Relaxed point defects in Zr9C6Ga2 (P-31m)

Each is one defect in a periodic cell, named by the atoms that it adds and removes. Nearby atoms may have rearranged, and its site needn't be the most stable one. Unless it was free, the lattice is the bulk crystal's, which may come from another functional.

One interstitial He atom (C18Ga6HeZr27), relaxed in r2SCAN with the lattice free:
52
Lattice="-8.7228 5.0361 0 -17.4457 -0.0001 0.0003 -29.0765 -0.0008 9.4016" pbc="T T T"
Zr -11.598 0.043 0.005
Zr -5.783 0.043 0.021
Zr -20.323 1.726 0.003
Zr -14.502 1.721 0.003
Zr -8.693 1.719 0.002
Zr -23.225 3.401 0.003
Zr -17.416 3.404 0.003
Zr -11.6 3.397 0.002
C -19.361 0.043 1.404
C -13.535 0.043 1.403
C -7.74 0.043 1.425
C -22.25 1.738 1.425
C -16.44 1.73 1.404
C -10.63 1.721 1.403
C -25.162 3.393 1.404
C -19.353 3.402 1.403
C -13.527 3.385 1.425
Zr -21.258 0.043 2.605
Zr -15.411 0.043 2.56
Zr -9.635 0.043 2.613
Zr -24.214 1.75 2.605
Zr -12.58 1.743 2.613
Zr -18.414 1.777 2.56
Zr -27.137 3.346 2.561
Zr -21.303 3.379 2.614
Zr -15.491 3.373 2.605
He -17.414 0.042 3.886
Ga -32.008 1.696 4.706
Ga -20.271 1.685 4.705
Ga -26.13 1.782 4.706
Ga -34.853 3.339 4.706
Ga -28.995 3.436 4.706
Ga -23.286 3.426 4.705
Zr -36.831 0.042 6.843
Zr -31.016 0.042 6.805
Zr -25.194 0.042 6.793
Zr -39.692 1.744 6.793
Zr -33.874 1.75 6.843
Zr -28.058 1.75 6.805
Zr -42.597 3.371 6.843
Zr -36.781 3.371 6.805
Zr -30.969 3.377 6.793
C -38.724 0.042 7.994
C -32.905 0.043 8.014
C -27.089 0.042 7.983
C -41.65 1.732 7.994
C -35.837 1.735 8.014
C -30.022 1.735 7.983
C -44.56 3.385 8.015
C -38.744 3.386 7.983
C -32.927 3.389 7.993
Zr -46.49 0.042 9.39
